Relaxed crystal structures

CdZn4S5 (P63mc), relaxed in r2SCAN:
{"group": "P6_3mc", "cell": {"a": 3.864, "c": 31.959}, "sites": [["Cd", "2b", "1/3", "2/3", 0], ["Zn", "2b", "1/3", "2/3", 0.1998], ["Zn", "2b", "1/3", "2/3", 0.3934], ["Zn", "2b", "1/3", "2/3", 0.6029], ["Zn", "2b", "1/3", "2/3", 0.7967], ["S", "2b", "1/3", "2/3", 0.079], ["S", "2b", "1/3", "2/3", 0.2728], ["S", "2b", "1/3", "2/3", 0.4661], ["S", "2b", "1/3", "2/3", 0.676], ["S", "2b", "1/3", "2/3", 0.8698]]}
